Relaxed structures from a DFT study of an O vacancy near the interface of amorphous HfO2 on amorphous Al2O3

They can include metastable forms and reference structures, such as a clean host or a free molecule. Learned potentials proposed many of the starting structures, and made any amorphous part.

A reaction's end (Al52H2Hf40O157), relaxed in r2SCAN:
251
Lattice="11 0 0 0 11 0 0 0 23.3476" pbc="T T T"
Al 3.321 7.162 0.022
O 0.769 4.517 0.151
Hf 0.06 6.554 0.254
Hf 1.208 9.505 0.34
Hf 4.71 2.297 0.445
O 2.433 0.172 0.528
O 9.685 3.08 0.51
O 3.765 5.456 0.535
O 7.128 7.263 0.617
Hf 8.183 1.845 0.812
Hf 4.525 9.993 0.974
Hf 8.075 8.945 1.096
O 1.755 7.609 1.169
O 10.058 8.228 1.157
O 4.434 7.83 1.33
O 8.604 10.983 1.472
O 7.489 4.98 1.589
O 1.003 1.945 1.674
O 6.322 9.827 1.806
Hf 5.369 5.824 1.852
O 4.415 1.152 2.012
O 5.074 3.762 1.955
O 10.198 5.643 2.017
Hf 0.079 3.772 2.154
O 0.886 9.868 2.347
O 7.065 1.768 2.616
O 3.44 9.938 2.65
Hf 2.353 0.729 2.755
O 1.652 4.417 3.043
Hf 2.903 8 3.072
Hf 10.669 8.344 3.151
O 8.447 9.041 3.174
Hf 8.438 5.269 3.337
O 3.914 6.285 3.327
Hf 7.38 10.897 3.373
O 9.544 3.481 3.527
O 6.602 6.473 3.484
Hf 5.288 2.636 3.664
O 1.184 7.186 3.705
O 3.479 1.833 4.137
O 9.424 6.968 4.18
O 7.083 3.973 4.334
O 1.248 0.876 4.426
O 8.959 0.563 4.482
O 4.503 4.231 4.61
Hf 2.6 5.166 4.605
Hf 7.46 7.937 4.736
O 6.353 9.756 4.731
Hf 8.381 2.514 5.047
O 3.213 8.535 4.957
O 10.773 9.167 4.976
O 6.442 1.563 5.148
Hf 10.762 0.122 5.47
O 1.892 3.524 5.564
Hf 5.71 5.557 5.636
O 7.741 6.049 5.739
O 5.751 7.588 5.865
Hf 4.633 9.288 6.029
O 4.166 0.269 6.086
Hf 2.623 1.644 6.101
O 10.05 5.093 6.113
O 1.327 6.058 6.052
Hf 10.531 7.19 6.083
O 10.277 2.095 6.17
O 8.577 8.612 6.221
O 3.807 5.865 6.47
O 1.411 0.036 6.808
O 8.087 3.183 6.9
O 4.325 2.828 6.994
Hf 0.627 4.143 7.012
Hf 5.641 1.255 7.187
O 0.921 8.216 7.312
O 9.895 10.639 7.399
O 7.719 0.833 7.494
O 6.264 5.021 7.518
Hf 8.414 5.117 7.477
Hf 7.914 9.844 7.576
Hf 2.558 6.952 7.663
O 5.87 10.13 7.69
O 1.589 2.444 7.829
O 9.591 6.929 7.846
O 3.689 8.704 7.847
Hf 9.419 1.801 8.072
Hf 0.642 9.956 8.34
O 10.053 3.813 8.404
O 1.476 5.353 8.414
Hf 4.853 4.056 8.617
O 3.848 0.818 8.677
O 5.987 2.38 8.915
O 4.074 5.935 9.283
O 10.994 0.836 9.363
O 8.384 9.251 9.36
Hf 4.271 9.957 9.417
O 8.36 5.49 9.522
Hf 2.174 1.709 9.632
O 3.168 3.548 9.693
O 2.105 10.349 9.736
Hf 9.443 7.322 9.852
O 10.976 8.71 9.884
O 8.853 2.169 9.98
O 2.204 7.33 9.979
O 5.779 8.462 10.011
Hf 2.111 5.253 10.317
O 5.849 10.957 10.421
O 0.799 3.703 10.512
Hf 9.57 4.056 10.502
O 5.587 4.003 10.775
Hf 5.566 1.908 10.861
O 10.582 5.984 10.916
Hf 4.508 7.163 10.854
Hf 7.244 9.601 11.056
O 3.624 8.988 11.226
Hf 10.165 0.863 11.284
O 3.688 1.498 11.255
Hf 1.493 8.935 11.309
O 8.36 7.846 11.457
O 1.257 1.424 11.618
O 8.229 0.278 11.76
O 8.221 4.412 11.996
Al 6.499 4.761 12.034
O 3.218 5.93 12.024
O 6.113 6.503 12.025
O 10.152 2.723 12.105
O 10.955 10.117 12.09
Al 0.863 3.179 12.218
Al 2.718 1.193 12.737
O 6.434 2.067 12.687
Al 10.809 6.384 12.71
O 0.679 4.807 13.048
Al 7.499 7.308 12.958
O 6.863 9.083 12.997
O 2.106 10.392 13.209
Al 8.099 1.339 13.313
O 2.246 2.91 13.347
O 9.043 6.299 13.51
O 4.215 0.626 13.667
O 9.81 0.753 13.652
Al 2.998 6.426 13.703
O 6.602 4.573 13.826
Al 8.392 4.548 13.924
Al 0.299 10.676 13.854
O 3.595 8.124 13.956
Al 5.607 1.528 14.188
Al 3.572 9.973 14.245
O 8.62 2.812 14.281
H 1.028 7.929 14.416
O 7.013 0.471 14.517
O 4.486 5.84 14.522
Al 1.528 4.053 14.661
O 6.779 7.295 14.74
Al 6.848 9.707 14.66
O 0.872 1.193 14.85
Al 10.209 2.115 14.892
Al 4.963 7.548 15.038
H 1.487 8.188 14.97
O 2.049 5.758 15.076
Al 5.478 4.572 15.152
O 10.728 9.725 15.239
O 10.833 3.809 15.305
O 5.181 9.483 15.273
O 5.25 2.787 15.398
O 8.202 9.177 15.657
O 8.427 5.196 15.79
O 3.037 10.737 15.776
Al 8.22 7.299 15.891
Al 2.183 1.3 16.034
O 2.396 3.151 15.98
O 9.998 7.079 16.18
O 9.657 1.223 16.32
Al 10.244 5.178 16.407
Al 9.329 10.413 16.365
Al 0.081 8.463 16.459
O 4.332 7.349 16.682
Al 2.28 6.231 16.824
O 5.88 4.881 16.895
Al 4.336 10.277 17.002
Al 5.527 2.374 17.168
O 1.622 7.89 17.191
O 5.295 0.704 17.298
Al 7.666 4.657 17.342
O 0.729 5.476 17.327
O 7.262 2.841 17.382
O 7.376 7.157 17.493
Al 8.543 1.662 17.576
O 10.364 9.675 17.643
O 8.036 10.986 17.628
O 2.495 1.517 17.742
Al 2.55 3.357 17.769
Al 5.633 7.616 17.824
O 9.591 4.372 17.924
O 3.207 5.153 17.898
O 5.542 9.335 18.028
O 2.968 10.051 18.216
O 4.423 3.145 18.411
Al 4.919 4.966 18.456
Al 2.118 8.644 18.706
Al 6.888 10.25 18.7
O 1.177 3.529 18.936
Al 0.173 5.039 19.015
O 9.165 2.056 19.149
O 7.637 5.126 19.085
O 5.329 6.575 19.18
Al 10.702 10.362 19.242
Al 2.696 0.495 19.257
Al 8.028 6.971 19.276
O 9.748 6.873 19.507
O 7.666 8.861 19.512
O 0.866 0.624 19.558
Al 8.836 3.841 19.596
O 0.694 8.986 19.706
O 1.141 6.251 19.946
O 3.08 7.916 19.955
O 6.718 0.435 20.09
Al 1.005 2.299 20.195
O 2.761 1.99 20.283
O 5.369 4.432 20.269
Al 3.989 3.207 20.39
O 9.46 10.778 20.399
Al 8.283 1.28 20.536
O 10.289 4.236 20.543
Al 0.021 7.545 20.465
O 3.798 10.647 20.544
Al 2.708 6.308 20.78
O 7.855 3.044 20.868
Al 5.739 6.092 20.985
O 7.282 6.982 21.007
O 2.999 4.532 21.124
Al 3.999 8.892 21.148
Al 7.267 8.721 21.223
Al 5.302 0.316 21.261
O 5.084 2.245 21.42
O 5.682 9.381 21.548
Al 6.399 3.493 21.647
O 4.345 6.969 21.726
O 0.495 2.419 21.909
Al 9.554 10.632 22.146
O 0.075 8.084 22.175
O 8.488 1.016 22.314
Al 10.392 3.878 22.353
O 6.404 5.102 22.413
O 1.953 6.355 22.424
O 8.403 9.312 22.446
O 9.455 5.544 22.723
O 3.131 8.972 22.781
Al 2.521 4.571 22.902
O 0.091 10.96 22.892
O 5.19 0.403 23.041
O 2.844 2.808 23.232
Al 1.365 1.562 23.282
O 6.638 2.733 23.303
Al 7.788 5.736 23.331

A reaction's end (Al52H2Hf40O157), relaxed in r2SCAN:
251
Lattice="11 0 0 0 11 0 0 0 23.3476" pbc="T T T"
Al 7.798 5.737 -0.001
Al 3.322 7.166 0.013
O 0.769 4.523 0.146
Hf 0.064 6.56 0.242
Hf 1.207 9.506 0.346
Hf 4.705 2.305 0.443
O 2.432 0.173 0.536
O 9.684 3.087 0.51
O 3.766 5.456 0.524
O 7.139 7.263 0.633
Hf 8.183 1.849 0.817
Hf 4.527 9.994 0.966
O 10.075 8.241 1.149
Hf 8.084 8.95 1.092
O 1.76 7.607 1.164
O 4.436 7.829 1.324
O 8.607 10.987 1.476
O 7.494 4.974 1.598
O 0.998 1.942 1.677
Hf 5.37 5.821 1.844
O 6.325 9.829 1.796
O 4.413 1.163 2.015
O 5.074 3.762 1.956
O 10.207 5.657 2.019
Hf 0.076 3.774 2.146
O 0.898 9.852 2.36
O 7.07 1.764 2.624
O 3.451 9.936 2.647
Hf 2.349 0.72 2.759
O 1.657 4.399 3.034
Hf 2.913 7.995 3.064
Hf 10.682 8.307 3.148
O 8.447 9.028 3.169
O 3.92 6.277 3.322
Hf 8.435 5.26 3.35
Hf 7.38 10.887 3.372
O 9.544 3.476 3.527
O 6.594 6.461 3.491
Hf 5.279 2.622 3.659
O 1.205 7.156 3.697
O 3.473 1.816 4.144
O 9.428 6.957 4.186
O 7.079 3.96 4.337
O 1.248 0.851 4.441
O 8.959 0.54 4.487
O 4.492 4.214 4.603
Hf 2.59 5.16 4.596
Hf 7.459 7.932 4.732
O 6.347 9.743 4.726
Hf 8.382 2.493 5.041
O 3.212 8.527 4.951
O 10.782 9.136 4.976
O 6.437 1.546 5.144
Hf 10.763 0.089 5.483
O 1.889 3.515 5.57
Hf 5.706 5.548 5.604
O 7.744 6.034 5.724
O 5.759 7.579 5.871
Hf 4.628 9.267 6.035
O 4.158 0.248 6.089
Hf 2.612 1.625 6.105
O 10.046 5.08 6.123
O 1.316 6.047 6.052
Hf 10.516 7.178 6.099
O 10.272 2.067 6.17
O 8.577 8.603 6.22
O 3.799 5.869 6.431
O 1.404 0.009 6.83
O 8.085 3.158 6.895
O 4.32 2.801 6.991
Hf 0.626 4.129 7.022
Hf 5.64 1.231 7.171
O 0.911 8.188 7.332
O 9.893 10.611 7.416
O 7.719 0.808 7.481
O 6.251 4.994 7.481
Hf 8.398 5.095 7.466
Hf 2.557 6.915 7.646
Hf 7.908 9.825 7.584
O 5.865 10.112 7.691
O 1.577 2.424 7.833
O 9.559 6.915 7.855
O 3.678 8.675 7.856
Hf 9.417 1.779 8.069
O 10.04 3.794 8.407
O 1.485 5.334 8.418
Hf 0.635 9.921 8.368
Hf 4.865 4.028 8.604
O 3.825 0.784 8.678
O 5.982 2.344 8.908
O 4.068 5.921 9.243
O 10.996 0.819 9.372
O 8.373 9.25 9.379
Hf 4.27 9.929 9.422
O 8.308 5.46 9.508
Hf 2.178 1.668 9.627
O 3.173 3.506 9.662
O 2.095 10.308 9.775
Hf 9.389 7.323 9.854
O 10.956 8.663 9.901
O 8.834 2.143 9.976
O 5.787 8.437 10.007
O 2.186 7.269 10.063
Hf 2.172 5.197 10.322
O 5.839 10.942 10.427
O 0.768 3.752 10.533
Hf 9.515 4.035 10.491
O 5.589 3.986 10.751
Hf 4.492 7.141 10.839
Hf 5.571 1.894 10.863
O 10.454 5.971 10.939
Hf 7.228 9.595 11.075
O 3.644 8.967 11.212
Hf 10.18 0.85 11.29
O 3.687 1.513 11.256
Hf 1.496 8.885 11.348
O 8.309 7.829 11.483
O 1.255 1.462 11.617
O 8.243 0.256 11.779
O 8.18 4.387 12.019
Al 6.455 4.745 12.044
O 3.317 5.799 12.013
O 6.078 6.486 12.041
O 10.124 2.715 12.114
O 10.989 10.152 12.096
Al 0.82 3.216 12.224
Al 2.712 1.231 12.741
O 6.455 2.065 12.681
Al 10.494 6.259 12.704
H 1.875 7.56 12.743
H 10.919 7.803 12.688
Al 7.41 7.316 12.978
O 6.814 9.095 13.018
O 0.59 4.881 13.053
O 2.134 10.435 13.229
Al 8.116 1.323 13.32
O 2.203 2.977 13.342
O 8.889 6.254 13.558
Al 2.98 6.564 13.626
O 4.233 0.672 13.654
O 9.819 0.734 13.693
O 6.514 4.531 13.843
Al 0.342 10.677 13.866
Al 8.293 4.505 13.974
O 3.691 8.211 14.017
Al 5.626 1.556 14.191
O 8.609 2.792 14.31
Al 3.601 10.028 14.269
O 7.02 0.486 14.532
Al 1.512 4.145 14.65
O 4.428 5.876 14.559
Al 6.848 9.725 14.683
O 6.749 7.312 14.771
O 0.887 1.212 14.858
Al 10.223 2.118 14.903
O 1.988 5.885 15.018
Al 4.954 7.562 15.098
Al 5.39 4.576 15.175
O 10.843 9.641 15.213
O 10.828 3.825 15.302
O 5.225 2.768 15.44
O 5.218 9.545 15.376
O 8.244 9.181 15.622
O 8.402 5.178 15.808
O 3.099 10.835 15.785
Al 8.204 7.3 15.893
Al 2.206 1.366 16.023
O 2.394 3.229 15.966
O 9.979 7.065 16.177
O 9.687 1.221 16.336
Al 10.237 5.176 16.415
Al 9.34 10.42 16.355
Al 0.057 8.444 16.494
O 4.311 7.365 16.731
Al 2.292 6.27 16.782
O 5.862 4.887 16.904
Al 4.364 10.311 17.02
O 1.627 7.923 17.144
Al 5.528 2.379 17.211
O 0.74 5.498 17.31
O 5.342 0.708 17.447
O 7.266 2.848 17.393
Al 7.643 4.66 17.353
O 7.363 7.181 17.496
Al 8.55 1.665 17.577
O 10.353 9.681 17.634
O 8.036 10.991 17.609
O 2.512 1.572 17.731
Al 2.542 3.409 17.762
O 9.608 4.384 17.937
O 3.204 5.185 17.878
Al 5.623 7.637 17.857
O 5.515 9.342 18.081
O 2.958 10.084 18.196
O 4.416 3.177 18.429
Al 4.907 4.988 18.465
Al 2.129 8.662 18.678
Al 6.857 10.302 18.69
O 1.181 3.553 18.938
Al 0.178 5.058 19.005
O 7.644 5.144 19.085
Al 2.7 0.524 19.24
O 9.165 2.068 19.151
O 5.326 6.581 19.198
Al 10.706 10.381 19.233
Al 8.028 7.001 19.274
O 0.866 0.649 19.529
O 9.75 6.903 19.494
O 7.658 8.897 19.502
Al 8.843 3.858 19.6
O 0.702 9.002 19.679
O 1.143 6.272 19.934
O 3.082 7.934 19.939
O 6.728 0.455 20.111
Al 1.007 2.317 20.191
O 2.759 2.002 20.288
O 5.379 4.443 20.282
Al 3.991 3.218 20.389
O 9.474 10.793 20.4
Al 8.292 1.296 20.546
O 10.297 4.254 20.544
Al 0.027 7.567 20.452
O 3.8 10.664 20.534
Al 2.71 6.325 20.771
O 7.868 3.063 20.881
Al 5.746 6.105 20.995
O 7.282 7.008 21.001
O 2.998 4.546 21.112
Al 3.996 8.91 21.138
Al 7.263 8.749 21.21
Al 5.299 0.331 21.262
O 5.085 2.257 21.424
O 5.676 9.396 21.555
Al 6.403 3.506 21.651
O 4.34 6.981 21.721
O 0.49 2.422 21.906
Al 9.56 10.639 22.146
O 0.081 8.097 22.164
O 8.498 1.025 22.321
Al 10.391 3.882 22.35
O 6.412 5.117 22.424
O 1.952 6.361 22.415
O 8.404 9.322 22.442
O 9.457 5.55 22.724
O 3.128 8.979 22.777
Al 2.519 4.576 22.891
O 0.097 10.966 22.896
O 5.182 0.414 23.042
O 2.838 2.812 23.225
Al 1.361 1.562 23.282
O 6.637 2.738 23.306

A reaction's end (Al52Hf40O157), relaxed in r2SCAN:
249
Lattice="11 0 0 0 11 0 0 0 23.3476" pbc="T T T"
Al 3.317 7.165 0.019
O 0.765 4.519 0.15
Hf 0.057 6.558 0.249
Hf 1.204 9.507 0.341
Hf 4.707 2.298 0.444
O 2.429 0.174 0.529
O 9.681 3.081 0.509
O 3.763 5.458 0.531
O 7.126 7.264 0.617
Hf 8.179 1.845 0.81
Hf 4.523 9.994 0.971
Hf 8.072 8.945 1.093
O 1.753 7.61 1.166
O 10.059 8.232 1.154
O 4.431 7.832 1.327
O 8.603 10.985 1.472
O 7.485 4.98 1.585
O 1 1.946 1.676
O 6.32 9.829 1.802
Hf 5.364 5.826 1.853
O 4.412 1.155 2.012
O 5.071 3.764 1.956
O 10.195 5.647 2.015
Hf 0.077 3.775 2.154
O 0.886 9.866 2.349
O 7.062 1.769 2.616
O 3.439 9.94 2.648
Hf 2.352 0.73 2.756
O 1.649 4.418 3.046
Hf 2.899 8.003 3.069
Hf 10.666 8.341 3.151
O 8.444 9.039 3.172
Hf 8.435 5.269 3.331
O 3.909 6.287 3.324
Hf 7.382 10.898 3.372
O 9.544 3.484 3.529
O 6.602 6.472 3.485
Hf 5.286 2.639 3.665
O 1.183 7.184 3.702
O 3.476 1.837 4.137
O 9.419 6.966 4.184
O 7.085 3.977 4.337
O 1.248 0.875 4.43
O 8.957 0.566 4.486
O 4.502 4.235 4.613
Hf 2.596 5.171 4.607
Hf 7.455 7.937 4.737
O 6.35 9.758 4.728
O 3.207 8.539 4.954
O 10.769 9.168 4.975
Hf 8.381 2.518 5.052
O 6.441 1.569 5.153
Hf 10.76 0.121 5.474
O 1.89 3.528 5.568
Hf 5.706 5.558 5.647
O 7.734 6.056 5.756
O 5.744 7.59 5.861
Hf 4.629 9.292 6.025
O 4.165 0.273 6.084
Hf 2.62 1.646 6.102
O 10.042 5.095 6.123
O 1.319 6.062 6.052
Hf 10.518 7.192 6.09
O 10.275 2.096 6.177
O 8.574 8.614 6.223
O 3.801 5.87 6.471
O 1.409 0.038 6.814
O 8.084 3.186 6.907
O 4.321 2.829 7
Hf 0.622 4.145 7.016
Hf 5.639 1.256 7.188
O 0.911 8.219 7.314
O 9.893 10.638 7.402
O 7.717 0.834 7.504
O 6.257 5.022 7.53
Hf 8.409 5.119 7.49
Hf 7.913 9.845 7.581
Hf 2.549 6.958 7.662
O 5.868 10.13 7.687
O 1.586 2.446 7.832
O 3.685 8.707 7.843
O 9.584 6.932 7.858
Hf 9.416 1.806 8.08
Hf 0.638 9.956 8.346
O 10.051 3.817 8.413
O 1.468 5.359 8.417
Hf 4.846 4.052 8.626
O 3.843 0.812 8.671
O 5.982 2.377 8.921
O 4.071 5.932 9.289
O 10.99 0.836 9.366
O 8.385 9.253 9.365
Hf 4.272 9.952 9.416
O 8.363 5.49 9.538
Hf 2.182 1.704 9.627
O 3.153 3.552 9.698
O 2.107 10.347 9.742
Hf 9.444 7.327 9.867
O 10.977 8.713 9.894
O 8.854 2.178 9.992
O 2.201 7.34 9.967
O 5.778 8.46 10.007
Hf 2.107 5.264 10.319
O 5.849 10.955 10.415
O 0.779 3.732 10.53
Hf 9.572 4.062 10.519
O 5.586 4 10.782
Hf 5.582 1.904 10.87
Hf 4.511 7.158 10.856
O 10.574 6.009 10.955
Hf 7.24 9.601 11.057
O 3.7 1.506 11.249
O 3.631 8.985 11.232
Hf 10.17 0.86 11.287
Hf 1.504 8.937 11.315
O 8.355 7.852 11.466
O 1.266 1.438 11.605
O 8.232 0.275 11.763
O 8.221 4.415 12.017
Al 6.496 4.758 12.043
O 3.196 5.958 12.026
O 6.111 6.5 12.024
O 10.153 2.709 12.125
O 10.964 10.12 12.086
Al 0.861 3.183 12.225
Al 2.725 1.203 12.73
O 6.445 2.067 12.695
Al 10.815 6.4 12.755
Al 7.487 7.311 12.964
O 6.842 9.082 12.993
O 0.667 4.806 13.068
O 2.112 10.414 13.197
Al 8.102 1.324 13.324
O 2.242 2.912 13.354
O 9.027 6.314 13.537
O 4.221 0.63 13.657
O 9.803 0.717 13.68
Al 2.909 6.481 13.699
O 6.584 4.578 13.836
Al 8.378 4.542 13.939
Al 0.318 10.652 13.857
O 3.529 8.152 14.002
Al 5.608 1.529 14.192
O 8.619 2.802 14.288
Al 3.557 9.99 14.253
O 7.006 0.462 14.524
O 4.43 5.851 14.507
Al 1.515 4.068 14.666
O 6.75 7.3 14.743
Al 6.838 9.696 14.66
O 0.868 1.186 14.856
Al 10.211 2.103 14.895
Al 4.923 7.548 15.04
Al 5.434 4.583 15.143
O 1.995 5.791 15.086
O 10.818 9.635 15.216
O 10.827 3.8 15.32
O 5.171 9.483 15.28
O 5.232 2.788 15.395
O 8.227 9.166 15.618
O 8.418 5.188 15.79
O 3.048 10.771 15.776
Al 8.213 7.278 15.873
Al 2.18 1.318 16.033
O 2.392 3.171 15.983
O 9.984 7.059 16.202
O 9.663 1.203 16.321
Al 9.331 10.4 16.347
Al 10.242 5.169 16.418
Al 0.059 8.436 16.492
O 4.317 7.338 16.691
Al 2.276 6.237 16.824
O 5.864 4.878 16.888
Al 4.337 10.288 16.998
O 1.627 7.904 17.148
Al 5.517 2.381 17.165
O 5.299 0.709 17.315
Al 7.65 4.649 17.335
O 0.724 5.483 17.342
O 7.257 2.835 17.371
O 7.37 7.16 17.481
Al 8.533 1.647 17.565
O 10.352 9.675 17.633
O 8.025 10.97 17.606
O 2.488 1.529 17.742
Al 2.54 3.367 17.774
Al 5.628 7.616 17.818
O 9.587 4.364 17.927
O 3.199 5.16 17.904
O 5.533 9.333 18.022
O 2.963 10.057 18.205
O 4.416 3.15 18.413
Al 4.913 4.971 18.457
Al 2.12 8.644 18.683
Al 6.878 10.251 18.692
O 1.169 3.53 18.943
Al 0.163 5.038 19.023
O 9.152 2.045 19.139
O 7.628 5.122 19.074
O 5.331 6.577 19.178
Al 10.697 10.363 19.235
Al 2.692 0.498 19.251
Al 8.02 6.97 19.267
O 9.741 6.872 19.501
O 7.658 8.86 19.505
O 0.862 0.622 19.556
Al 8.827 3.834 19.588
O 0.689 8.979 19.678
O 3.073 7.915 19.941
O 1.131 6.249 19.952
O 6.713 0.431 20.087
Al 1.003 2.296 20.198
O 2.757 1.988 20.285
O 5.363 4.435 20.268
Al 3.984 3.208 20.388
O 9.457 10.773 20.395
Al 8.277 1.276 20.533
O 10.275 4.232 20.543
Al 0.015 7.547 20.458
O 3.794 10.646 20.536
Al 2.702 6.309 20.776
O 7.846 3.04 20.86
Al 5.736 6.094 20.983
O 7.28 6.982 21.003
O 2.994 4.533 21.122
Al 3.993 8.89 21.14
Al 7.262 8.721 21.216
Al 5.296 0.314 21.257
O 5.08 2.244 21.417
O 5.676 9.38 21.544
Al 6.394 3.493 21.644
O 4.338 6.972 21.718
O 0.491 2.42 21.91
Al 9.551 10.63 22.143
O 0.072 8.089 22.167
O 8.486 1.016 22.311
Al 10.387 3.879 22.352
O 6.402 5.103 22.41
O 1.95 6.357 22.422
O 8.397 9.312 22.443
O 9.452 5.546 22.721
O 3.127 8.973 22.776
Al 2.518 4.573 22.9
O 0.087 10.96 22.891
O 5.184 0.403 23.037
O 2.84 2.81 23.232
Al 1.362 1.564 23.284
O 6.634 2.733 23.3
Al 7.785 5.737 23.328
